Relaxed crystal structures

AgPdF6 (P-1), relaxed in PBE:
{"group": "P-1", "cell": {"a": 5.192, "b": 5.253, "c": 10.139, "alpha": 76.4, "beta": 76.96, "gamma": 61.34}, "sites": [["Ag", "1a", 0, 0, 0], ["Ag", "1h", 0.5, 0.5, 0.5], ["Pd", "2i", 0.2035, 0.2866, 0.2496], ["F", "2i", 0.058, 0.6875, 0.8679], ["F", "2i", 0.1349, 0.453, 0.6341], ["F", "2i", 0.176, 0.9517, 0.3627], ["F", "2i", 0.2473, 0.6285, 0.1366], ["F", "2i", 0.4656, 0.9587, 0.8661], ["F", "2i", 0.475, 0.2483, 0.367]]}

LiPdGaF6 (P-31c), relaxed in PBE:
{"group": "P-31c", "cell": {"a": 5.155, "c": 9.367}, "sites": [["Pd", "2b", 0, 0, 0], ["Li", "2c", "1/3", "2/3", 0.25], ["Ga", "2d", "2/3", "1/3", 0.25], ["F", "12i", 0.3614, 0.0163, 0.1365]]}

LiPdCrF6 (P-31c), relaxed in PBE:
{"group": "P-31c", "cell": {"a": 5.144, "c": 9.444}, "sites": [["Pd", "2b", 0, 0, 0], ["Li", "2c", "1/3", "2/3", 0.25], ["Cr", "2d", "2/3", "1/3", 0.25], ["F", "12i", 0.3668, 0.0181, 0.1377]]}

MnPdF6 (Fm-3m), relaxed in PBE:
{"group": "Fm-3m", "cell": {"a": 7.941}, "sites": [["Mn", "4a", 0, 0, 0], ["Pd", "4b", 0.5, 0.5, 0.5], ["F", "24e", 0.2326, 0, 0]]}

LiCoPdF6 (P-31c), relaxed in PBE:
{"group": "P-31c", "cell": {"a": 5.059, "c": 9.311}, "sites": [["Pd", "2b", 0, 0, 0], ["Li", "2c", "1/3", "2/3", 0.25], ["Co", "2d", "2/3", "1/3", 0.25], ["F", "12i", 0.3675, 0.023, 0.1368]]}

PdPtF6 (P-31c), relaxed in PBE:
{"group": "P-31c", "cell": {"a": 5.15, "c": 9.642}, "sites": [["Pd", "2b", 0, 0, 0], ["Pt", "2d", "2/3", "1/3", 0.25], ["F", "12i", 0.3579, 0.0205, 0.1306]]}

LiCoPdF6 (P-31c), relaxed in PBE:
{"group": "P-31c", "cell": {"a": 5.126, "c": 9.104}, "sites": [["Co", "2b", 0, 0, 0], ["Li", "2c", "1/3", "2/3", 0.25], ["Pd", "2d", "2/3", "1/3", 0.25], ["F", "12i", 0.3129, -0.0105, 0.1239]]}

LiPdRhF6 (R3), relaxed in PBE:
{"group": "R3", "cell": {"a": 5.215, "c": 15.009}, "sites": [["Rh", "3a", 0, 0, 0], ["Pd", "3a", 0, 0, 0.5041], ["Li", "3a", 0, 0, 0.3118], ["F", "9b", 0.3048, 0.3367, 0.071], ["F", "9b", 0.685, 0.6863, 0.9233]]}

LiCoPdF6 (R3), relaxed in PBE:
{"group": "R3", "cell": {"a": 5.199, "c": 14.509}, "sites": [["Co", "3a", 0, 0, 0], ["Pd", "3a", 0, 0, 0.5016], ["Li", "3a", 0, 0, 0.3024], ["F", "9b", 0.2837, 0.339, 0.0707], ["F", "9b", 0.6946, 0.6835, 0.9203]]}
